Relaxed structures: I-42m Ag2BaGeS4(110) on P-1 In4Sn3O12(001)

1 cell of Ag2BaGeS4(110) on 1 of In4Sn3O12(001), with [1-11] along [100]; the film is strained by +0.9% and −1.8% in the plane and +0.6% along its normal. The learned potential PET-MAD placed the film on the substrate, for up to three pairs of terminations. DFT then relaxed up to 6 Å on each side of the interface, with the rest of the substrate held and the rest of the film rigid, and the same atoms of each slab alone.

The interface (10 Ag, 5 Ba, 5 Ge, 16 In, 48 O, 20 S and 12 Sn atoms), relaxed in r2SCAN+rVV10:
116
Lattice="6.1776 0 0 -1.011 6.1835 0 0 0 61.44" pbc="T T F"
O 4.108 0.141 6.674
Sn 4.193 1.909 7.419
O 2.309 2.599 7.447
O 4.797 3.777 7.569
In 2.399 4.721 7.85
O 0.556 5.727 8.229
In 1.3 1.475 9.013
O 5.33 1.602 9.054
Sn -0.599 4.452 9.411
O 3.56 5.099 9.579
O 1.194 3.542 9.674
O 2.895 1.539 10.531
O 0.524 0.039 10.64
Sn 4.699 0.647 10.766
O 4.914 3.483 11.164
In 2.749 3.615 11.22
O 2.516 5.556 12.014
In 1.679 0.572 12.319
O 1.407 2.712 12.584
O 5.306 1.214 12.653
Sn -0.502 3.192 13.093
O -0.277 5.202 13.472
O 3.74 3.563 13.718
In 3.545 5.768 13.907
O 2.712 0.825 14.226
Sn 2.403 2.673 15.033
O 0.315 2.927 14.979
In 0.419 5.586 15.515
O 5.528 0.025 15.696
O 2.308 4.69 15.692
O 1.651 1.329 16.589
O 3.86 2.848 16.593
In 5.749 1.951 16.77
O -0.325 4.611 17.306
Sn 3.765 4.865 17.252
O 4.466 0.529 18.059
In 2.623 1.77 18.378
O 2.428 3.975 18.567
O 0.267 2.336 18.813
Sn 0.493 4.346 19.192
O 1.873 0.14 19.632
O 4.761 4.826 19.701
In 5.5 0.782 19.966
O 3.639 1.979 20.278
In 3.416 3.92 21.048
O 1.243 4.09 21.112
Sn 2.484 0.665 21.558
O 0.477 1.328 21.66
O 3.305 6 21.706
O 2.607 2.441 22.703
O 4.946 3.953 22.657
Sn 0.6 3.104 22.805
O 0.83 5.862 23.251
In 4.834 6.032 23.315
O 5.623 1.79 24.085
In 3.762 2.986 24.397
O 1.211 3.628 24.731
O 3.49 5.126 24.662
Sn 1.578 5.617 25.161
O 2.827 1.433 25.57
O -0.368 5.996 25.775
In 0.476 2.007 25.967
O 4.783 3.215 26.332
O 2.409 5.306 27.018
Sn 4.47 5.083 27.07
In 3.521 1.825 27.646
O 5.391 0.914 27.812
O 1.464 2.455 27.76
O -0.241 5.213 28.54
O 3.703 3.811 28.756
In 1.673 4.425 28.844
Sn 0.737 1.133 29.244
O 2.741 0.625 29.356
O 0.456 2.989 30.159
In 5.014 4.31 30.416
O 0.007 0.208 30.867
Ag 3.834 1.009 31.237
S 2.951 3.68 31.71
Ba 0.896 1.457 33.127
S -0.3 4.432 33.435
S 4.005 0.52 33.635
Ge 3.686 4.603 33.616
S 2.86 3.564 35.354
Ag 0.47 4.447 35.871
Ag 4.407 1.7 35.958
S 0.379 0.554 36.46
S 3.325 1.308 38.319
Ge 1.127 1.508 38.32
S 0.551 3.646 38.319
Ba 3.698 4.602 38.319
S 0.333 0.549 40.155
Ag 0.614 4.597 40.734
Ag 4.209 1.511 40.753
S 2.916 3.641 41.331
S 4.145 0.554 43.167
Ba 1.115 1.511 43.167
S -0.269 4.4 43.166
Ge 3.71 4.599 43.167
S 2.916 3.64 45.002
Ag 4.208 1.506 45.581
Ag 0.615 4.602 45.6
S 0.333 0.549 46.179
S 3.325 1.308 48.014
Ge 1.127 1.508 48.015
S 0.551 3.646 48.015
Ba 3.698 4.602 48.014
S 0.289 0.557 49.828
Ag 0.894 4.899 50.338
Ag 3.923 1.138 50.508
S 2.894 3.587 51.038
S -0.351 4.521 52.699
Ba 1.034 1.568 52.766
Ge 3.624 4.556 52.924
S 4.06 0.511 52.953
Ag 0.986 4.522 54.653
S 3.111 3.458 54.771

The strained slab of I-42m Ag2BaGeS4(110) alone (10 Ag, 5 Ba, 5 Ge and 20 S atoms), relaxed in r2SCAN+rVV10:
40
Lattice="6.1776 0 0 -1.011 6.1835 0 0 0 38.4" pbc="T T F"
S 3.117 3.512 7.593
Ag 0.99 4.568 7.712
S 4.066 0.558 9.417
Ge 3.628 4.605 9.443
Ba 1.04 1.617 9.603
S -0.346 4.569 9.667
S 2.897 3.634 11.328
Ag 3.929 1.186 11.858
Ag 0.9 4.947 12.027
S 0.297 0.601 12.542
S 3.336 1.349 14.355
Ge 1.138 1.549 14.356
S 0.562 3.687 14.356
Ba 3.709 4.644 14.356
S 0.344 0.59 16.191
Ag 4.22 1.552 16.789
Ag 0.625 4.639 16.77
S 2.927 3.682 17.368
S 4.157 0.596 19.203
Ba 1.126 1.552 19.203
S -0.258 4.441 19.203
Ge 3.721 4.641 19.203
S 2.927 3.682 21.038
Ag 4.22 1.547 21.617
Ag 0.626 4.644 21.636
S 0.344 0.591 22.215
S 3.336 1.349 24.05
Ge 1.138 1.549 24.051
S 0.562 3.687 24.051
Ba 3.709 4.644 24.051
S 0.3 0.598 25.864
Ag 0.905 4.941 26.374
Ag 3.934 1.18 26.544
S 2.905 3.628 27.074
S -0.339 4.562 28.735
Ba 1.045 1.61 28.802
S 4.071 0.552 28.989
Ge 3.636 4.597 28.96
Ag 0.998 4.564 30.689
S 3.122 3.5 30.807

The interface (10 Ag, 5 Ba, 5 Ge, 16 In, 48 O, 20 S and 12 Sn atoms), relaxed in r2SCAN+rVV10:
116
Lattice="6.1776 0 0 -1.011 6.1835 0 0 0 61.44" pbc="T T F"
O 4.447 5.146 6.933
O 1.806 0.513 7.188
In 2.718 5.996 7.321
O 3.906 2.102 7.734
Sn 1.922 2.302 8.109
O 1.469 4.237 8.26
In -0.515 5.463 8.55
O 0.368 1.51 9.13
O 3.297 6.157 9.403
Sn 4.653 1.959 9.648
O 4.99 3.924 10.002
O 2.67 2.463 10.109
In 2.342 4.613 10.404
O 0.511 5.729 10.619
In 1.315 1.469 11.471
O 5.338 1.75 11.581
Sn -0.62 4.428 11.943
O 1.222 3.585 12.109
O 3.561 5.096 12.063
O 0.525 0.026 13.106
O 2.863 1.538 13.06
Sn 4.695 0.689 13.208
O 4.925 3.447 13.654
In 2.752 3.617 13.718
O 2.529 5.559 14.488
In 1.679 0.572 14.8
O 5.306 1.214 15.134
O 1.407 2.712 15.065
Sn -0.502 3.192 15.575
O -0.277 5.202 15.953
O 3.74 3.563 16.199
In 3.545 5.768 16.388
O 2.712 0.825 16.708
Sn 2.403 2.673 17.514
O 0.315 2.927 17.46
In 0.419 5.586 17.996
O 5.528 0.025 18.177
O 2.308 4.69 18.173
O 1.651 1.329 19.07
O 3.86 2.848 19.074
In 5.749 1.951 19.251
Sn 3.765 4.865 19.733
O -0.325 4.611 19.787
O 4.466 0.529 20.54
In 2.623 1.77 20.859
O 2.428 3.975 21.048
O 0.267 2.336 21.294
Sn 0.493 4.346 21.673
O 1.873 0.14 22.113
O 4.761 4.826 22.182
In 5.5 0.782 22.447
O 3.639 1.979 22.759
In 3.416 3.92 23.529
O 1.243 4.09 23.593
Sn 2.484 0.665 24.039
O 0.477 1.328 24.141
O 3.305 6 24.187
O 2.605 2.447 25.176
O 4.934 3.959 25.176
Sn 0.605 3.11 25.296
O 0.837 5.813 25.68
In 4.846 6.057 25.782
O 5.665 1.799 26.604
In 3.793 2.945 26.852
O 1.216 3.628 27.236
O 3.494 5.153 27.2
Sn 1.535 5.609 27.601
O 2.784 1.422 27.92
O -0.357 5.951 28.161
In 0.547 2.01 28.559
O 4.651 3.264 28.823
Sn 4.285 5.206 29.263
O 2.268 5.493 29.54
O 5.449 0.944 29.989
In 3.551 1.697 29.993
O 1.654 2.291 30.349
Ag 1.087 4.45 31.071
S 4.809 4.56 31.63
Ba 0.676 1.224 32.548
S 3.781 1.483 32.973
Ge 3.633 3.647 33.365
S 1.578 4.341 33.493
S 4.613 4.502 35.12
Ag 4.008 0.22 35.497
Ag 0.669 3.478 35.721
S 1.905 1.379 36.203
Ge 1.106 0.464 38.069
S 5.085 0.664 38.069
Ba 3.702 3.553 38.069
S 0.671 4.51 38.069
S 1.9 1.423 39.905
Ag 4.201 0.461 40.502
Ag 0.608 3.558 40.483
S 4.484 4.514 41.081
Ba 1.118 0.461 42.917
S 4.265 1.418 42.917
Ge 3.69 3.556 42.917
S 1.491 3.756 42.916
S 4.484 4.515 44.752
Ag 4.202 0.466 45.331
Ag 0.607 3.553 45.35
S 1.9 1.423 45.929
Ge 1.106 0.464 47.764
S 5.085 0.664 47.764
Ba 3.702 3.553 47.764
S 0.671 4.51 47.764
S 1.944 1.415 49.578
Ag 0.328 3.256 50.087
Ag 4.487 0.834 50.258
S 4.506 4.569 50.788
S 1.573 3.635 52.448
Ba 1.199 0.404 52.515
S 4.351 1.461 52.703
Ge 3.775 3.6 52.673
Ag 0.236 3.633 54.403
S 4.289 4.697 54.52

The interface (10 Ag, 5 Ba, 5 Ge, 16 In, 48 O, 20 S and 12 Sn atoms), relaxed in r2SCAN+rVV10:
116
Lattice="6.1776 0 0 -1.011 6.1835 0 0 0 61.44" pbc="T T F"
O 0.221 0.258 6.865
O 2.888 1.635 6.997
Sn 4.743 1.059 7.4
O 5.003 3.173 7.596
In 2.939 3.551 7.904
O 2.593 5.561 8.206
In 1.584 0.534 8.44
O 1.408 2.676 8.998
O 5.301 1.22 9.368
Sn -0.455 3.22 9.529
O -0.201 5.202 9.766
O 3.719 3.621 10.087
In 3.414 5.779 10.346
O 2.637 0.814 10.535
Sn 2.393 2.646 11.406
O 0.324 3.021 11.418
In 0.395 5.579 11.847
O 5.528 0.025 12.064
O 2.308 4.69 12.06
O 1.651 1.329 12.957
O 3.86 2.848 12.961
In 5.749 1.951 13.138
Sn 3.765 4.865 13.62
O -0.325 4.611 13.674
O 4.466 0.529 14.427
In 2.623 1.77 14.746
O 2.428 3.975 14.935
O 0.267 2.336 15.181
Sn 0.493 4.346 15.56
O 1.873 0.14 16
O 4.761 4.826 16.069
In 5.5 0.782 16.334
O 3.639 1.979 16.646
In 3.416 3.92 17.416
O 1.243 4.09 17.48
Sn 2.484 0.665 17.926
O 0.477 1.328 18.028
O 3.305 6 18.074
O 4.946 3.953 19.025
O 2.607 2.441 19.071
Sn 0.6 3.104 19.173
O 0.83 5.862 19.619
In 4.834 6.032 19.683
O 5.623 1.79 20.453
In 3.762 2.986 20.765
O 3.49 5.126 21.03
O 1.211 3.628 21.099
Sn 1.58 5.607 21.54
O 2.817 1.433 21.918
O -0.355 5.978 22.164
In 0.461 1.999 22.353
O 4.795 3.239 22.672
O 2.398 5.342 23.425
Sn 4.486 5.087 23.479
In 3.513 1.818 23.961
O 5.402 0.921 24.138
O 1.433 2.44 24.142
O 3.734 3.755 25.038
O -0.23 5.246 25.048
In 1.686 4.379 25.251
O 2.76 0.773 25.715
Sn 0.691 1.119 25.67
O 0.49 2.942 26.57
In 4.829 4.202 26.757
O 5.572 0.216 27.032
O 2.348 4.781 27.358
Sn 3.599 0.589 27.581
O 3.922 2.594 27.821
O 1.748 1.038 28.219
In 1.574 3.19 28.547
O -0.519 4.38 28.745
In 0.263 0.188 29.382
O 4.363 0.678 29.538
Sn 4.66 2.827 29.753
O 0.339 2.272 30.129
O 2.884 3.416 30.312
Ag 2.321 5.64 31.068
S -0.177 5.591 31.679
Ba 1.791 2.382 32.596
S 4.912 2.642 33.175
Ge 4.789 4.82 33.456
S 2.719 5.495 33.497
S -0.457 5.741 35.207
Ag 5.207 1.557 35.593
Ag 1.761 4.694 35.75
S 2.995 2.613 36.278
Ge 2.188 1.703 38.132
S -0.01 1.903 38.131
Ba 4.783 4.792 38.131
S 1.753 5.748 38.131
S 2.982 2.662 39.967
Ag 1.69 4.797 40.545
Ag 5.283 1.7 40.564
S -0.612 5.753 41.143
Ba 2.2 1.7 42.979
S 5.347 2.657 42.979
Ge 4.771 4.795 42.979
S 2.573 4.994 42.978
S -0.612 5.754 44.814
Ag 5.284 1.705 45.393
Ag 1.689 4.792 45.412
S 2.982 2.661 45.991
Ge 2.188 1.703 47.827
S -0.01 1.903 47.826
Ba 4.783 4.792 47.826
S 1.753 5.748 47.826
S 3.026 2.654 49.64
Ag 1.41 4.495 50.149
Ag 5.569 2.072 50.319
S -0.59 5.808 50.85
S 2.654 4.874 52.51
Ba 2.281 1.642 52.577
Ge 4.857 4.838 52.736
S 5.432 2.7 52.765
Ag 1.317 4.872 54.465
S -0.807 5.936 54.582
